Relaxed structures from a DFT study of gaseous TiCp(NH2)2; name: diamido(cyclopentadienyl)titanium

They can include metastable forms and fragments. An ion may have rearranged or come apart. Learned potentials proposed many of the starting structures.

The neutral form of TiCp(NH2)2 (5 C, 9 H, 2 N and 1 Ti atoms, doublet), relaxed in ωB97X-D3(BJ):
17
pbc="F F F"
Ti 0.635 -0.386 -0.103
C -0.862 1.281 -0.842
C -0.404 1.649 0.449
C -0.858 0.677 1.379
C -1.611 -0.286 0.659
C -1.613 0.085 -0.708
H -0.67 1.819 -1.77
H 0.22 2.513 0.683
H -0.665 0.673 2.452
H -2.077 -1.176 1.082
H -2.078 -0.471 -1.523
N 2.388 0.39 0.036
H 2.691 1.332 0.236
H 3.214 -0.184 -0.105
N 0.545 -2.254 -0.549
H 1.392 -2.793 -0.699
H -0.247 -2.868 -0.676

The cation of TiCp(NH2)2 (5 C, 9 H, 2 N and 1 Ti atoms, charge +1, singlet), relaxed in ωB97X-D3(BJ):
17
pbc="F F F"
Ti 0.625 -0.409 0.062
C -0.67 1.305 -0.747
C -0.38 1.612 0.605
C -0.954 0.594 1.414
C -1.639 -0.318 0.566
C -1.451 0.108 -0.771
H -0.352 1.877 -1.62
H 0.208 2.458 0.963
H -0.885 0.528 2.502
H -2.183 -1.207 0.89
H -1.829 -0.389 -1.665
N 2.251 0.415 -0.249
H 2.519 1.391 -0.292
H 3.067 -0.158 -0.459
N 0.533 -2.219 -0.304
H 1.391 -2.73 -0.513
H -0.251 -2.856 -0.383

The anion of TiCp(NH2)2 (5 C, 9 H, 2 N and 1 Ti atoms, charge -1, triplet), relaxed in ωB97X-D3(BJ):
17
pbc="F F F"
Ti 0.583 -0.363 -0.092
C -1.018 1.313 -0.861
C -0.491 1.74 0.385
C -0.882 0.796 1.378
C -1.678 -0.203 0.744
C -1.752 0.118 -0.635
H -0.882 1.809 -1.824
H 0.143 2.614 0.547
H -0.638 0.844 2.44
H -2.135 -1.068 1.229
H -2.238 -0.484 -1.405
N 2.531 0.178 0.156
H 2.924 1.111 0.117
H 3.259 -0.438 0.504
N 0.748 -2.295 -0.717
H 1.475 -2.644 -1.333
H 0.052 -3.028 -0.632
